Relaxed structures from a DFT study of these cases:
- bis(ethylcyclopentadienyl)ruthenium adsorbed on a full inhibitor layer of 1,3-dimethylimidazol-2-ylidene (bound by IMe → C5H7N2* + ½ H2; 3.8 per nm²) on bare Ru(0001)
- the reaction Ru(EtCp)2 → C14H17Ru* + H* (by C-H scission; Ru(EtCp)2 = bis(ethylcyclopentadienyl)ruthenium) at a full inhibitor layer of 1,3-dimethylimidazol-2-ylidene (bound by IMe → C5H7N2* + ½ H2; 3.8 per nm²) on bare Ru(0001)
- bis(ethylcyclopentadienyl)ruthenium adsorbed on a full inhibitor layer of 1,3-dimethylimidazol-2-ylidene (bound by IMe → C5H7N2* + ½ H2; 3.8 per nm²), less one molecule per cell, on bare Ru(0001)
- the reaction Ru(EtCp)2 → C14H17Ru* + H* (by C-H scission; Ru(EtCp)2 = bis(ethylcyclopentadienyl)ruthenium) at a full inhibitor layer of 1,3-dimethylimidazol-2-ylidene (bound by IMe → C5H7N2* + ½ H2; 3.8 per nm²), less one molecule per cell, on bare Ru(0001)

They can include metastable forms and reference structures, such as a clean host or a free molecule. Learned potentials proposed many of the starting structures, and made any amorphous part.

A slab (C39H53N10Ru101), relaxed in r2SCAN+rVV10 with the first 50 atoms held:
203
Lattice="13.485 0 0 -6.7425 11.6784 0 0 0 30" pbc="T T F"
Ru 0 1.557 6
Ru 2.697 1.557 6
Ru 5.394 1.557 6
Ru 8.091 1.557 6
Ru 10.788 1.557 6
Ru -1.349 3.893 6
Ru 1.348 3.893 6
Ru 4.045 3.893 6
Ru 6.742 3.893 6
Ru 9.439 3.893 6
Ru -2.697 6.229 6
Ru 0 6.229 6
Ru 2.697 6.229 6
Ru 5.394 6.229 6
Ru 8.091 6.229 6
Ru -4.046 8.564 6
Ru -1.349 8.564 6
Ru 1.348 8.564 6
Ru 4.045 8.564 6
Ru 6.742 8.564 6
Ru -5.394 10.9 6
Ru -2.697 10.9 6
Ru 0 10.9 6
Ru 2.697 10.9 6
Ru 5.394 10.9 6
Ru 1.348 0.779 8.126
Ru 4.045 0.779 8.126
Ru 6.742 0.779 8.126
Ru 9.439 0.779 8.126
Ru 12.136 0.779 8.126
Ru 0 3.114 8.126
Ru 2.697 3.114 8.126
Ru 5.394 3.114 8.126
Ru 8.091 3.114 8.126
Ru 10.788 3.114 8.126
Ru -1.349 5.45 8.126
Ru 1.348 5.45 8.126
Ru 4.045 5.45 8.126
Ru 6.742 5.45 8.126
Ru 9.439 5.45 8.126
Ru -2.697 7.786 8.126
Ru 0 7.786 8.126
Ru 2.697 7.786 8.126
Ru 5.394 7.786 8.126
Ru 8.091 7.786 8.126
Ru -4.046 10.121 8.126
Ru -1.349 10.121 8.126
Ru 1.348 10.121 8.126
Ru 4.045 10.121 8.126
Ru 6.742 10.121 8.126
Ru 8.085 1.548 10.241
Ru -0.004 1.561 10.244
Ru 5.396 1.551 10.25
Ru 10.791 1.566 10.243
Ru -1.348 3.889 10.24
Ru 1.356 3.894 10.224
Ru 6.744 3.902 10.249
Ru 2.707 6.213 10.244
Ru 5.395 6.214 10.244
Ru 8.098 6.221 10.248
Ru 4.038 8.542 10.239
Ru -4.039 8.566 10.243
Ru -1.356 8.56 10.247
Ru 1.35 8.568 10.24
Ru 6.756 8.561 10.238
Ru -5.383 10.903 10.242
Ru -2.691 10.902 10.227
Ru 2.686 10.903 10.247
Ru 5.388 10.901 10.248
Ru 2.697 1.556 10.252
Ru 4.045 3.901 10.252
Ru 9.444 3.906 10.275
Ru -2.71 6.222 10.265
Ru 0.003 6.212 10.261
Ru 0.012 10.898 10.257
Ru 12.165 0.736 12.302
Ru 1.378 0.807 12.257
Ru 4.042 0.803 12.277
Ru 9.436 0.802 12.315
Ru 2.717 3.114 12.273
Ru 5.381 3.126 12.272
Ru 8.075 3.117 12.276
Ru 10.802 3.115 12.296
Ru 1.365 5.431 12.282
Ru 6.755 5.438 12.286
Ru -1.326 5.457 12.295
Ru 2.688 7.746 12.261
Ru -2.692 7.765 12.302
Ru 0.01 7.76 12.282
Ru 5.375 7.819 12.299
Ru 8.113 7.781 12.305
Ru -1.34 10.086 12.308
Ru 4.042 10.104 12.26
Ru 6.752 10.113 12.258
Ru 6.688 0.776 12.392
Ru 0.024 3.076 12.408
Ru 1.417 10.093 12.409
Ru -4.056 10.164 12.399
Ru 9.437 5.392 12.462
Ru 4.085 5.457 12.512
H -1.323 7 13.39
C 12.623 0.338 14.34
C 6.198 0.589 14.387
C 9.408 0.908 14.42
C 0 2.693 14.41
H 5.72 3.308 14.428
C 8.234 7.819 14.399
C 5.059 8.168 14.364
C -1.222 9.879 14.401
C -4.538 10.186 14.407
C 1.958 10.176 14.426
C 9.543 4.851 14.537
H 1.486 4.97 14.508
C 4.336 5.77 14.538
H 6.665 11.256 14.485
H -2.023 3.699 14.564
H 0.787 7.674 14.649
H 4.203 8.833 14.559
H 7.462 3.105 14.696
H 3.324 3.34 14.652
H 9.143 7.304 14.717
H -0.456 9.163 14.684
H 3.727 0.765 14.761
H 10.357 1.283 14.798
H 8.644 1.588 14.795
H 7.386 7.299 14.843
H 5.918 8.658 14.822
H -2.175 9.522 14.798
H 2.112 1.458 14.895
H 5.006 11.627 14.869
N -0.425 1.548 15.037
H 2.468 7.286 14.967
N -5.207 9.143 14.988
C 6.479 2.922 15.13
C 10.545 3.966 15.08
H -0.129 5.52 15.062
N 4.813 6.932 15.102
N -0.909 11.135 15.056
N 2.437 11.294 15.053
C 0.731 4.893 15.309
C 1.611 7.846 15.347
C 2.814 0.763 15.359
N 6.266 1.531 15.385
N -4.476 11.114 15.425
N 0.328 3.521 15.456
N 1.906 9.252 15.453
C 8.596 4.976 15.627
H 7.689 5.564 15.602
C 3.547 3.65 15.681
N 4.084 4.984 15.651
H -1.012 7.577 15.783
H 4.266 2.955 16.11
H 6.389 3.488 16.053
H 1.192 5.229 16.238
H 2.642 3.616 16.283
H 1.339 7.48 16.337
C 7.896 9.428 16.277
H 3.044 1.082 16.375
C -0.363 1.67 16.407
C 10.165 3.476 16.372
C 2.666 11.08 16.39
C -1.023 11.349 16.408
C 4.856 6.864 16.475
H -3.383 8.535 16.522
C 5.987 0.983 16.621
Ru -3.032 5.599 16.57
C -1.565 7.254 16.647
C 2.34 9.792 16.644
C -5.13 10.67 16.554
C 0.103 2.913 16.675
C 8.933 4.109 16.727
C 4.405 5.638 16.824
H 7.384 8.706 16.886
H 9.762 0.19 17.031
H 10.722 2.772 16.971
C -2.843 7.752 17.027
H 12.819 0.868 17.057
H 5.178 7.701 17.072
H -1.295 10.555 17.083
H -5.202 11.279 17.438
H 6.002 1.564 17.527
H 2.371 9.21 17.55
H 0.254 3.425 17.61
H -0.263 5.697 17.6
C -1.188 6.246 17.581
H 7.276 3.237 17.749
H 4.293 5.165 17.786
C 8.127 3.89 17.972
C -3.282 7.044 18.192
H 7.69 4.845 18.282
H 8.093 7.317 18.342
C -2.244 6.117 18.53
H 9.241 2.255 18.857
C 8.969 7.295 18.998
C 8.901 3.259 19.122
H -4.288 9.445 19.116
H 9.781 3.852 19.372
H -2.251 5.454 19.384
H 8.817 6.455 19.682
C -4.429 8.599 19.792
H 8.276 3.171 20.012
H 8.15 8.772 20.378
H -3.579 8.578 20.477
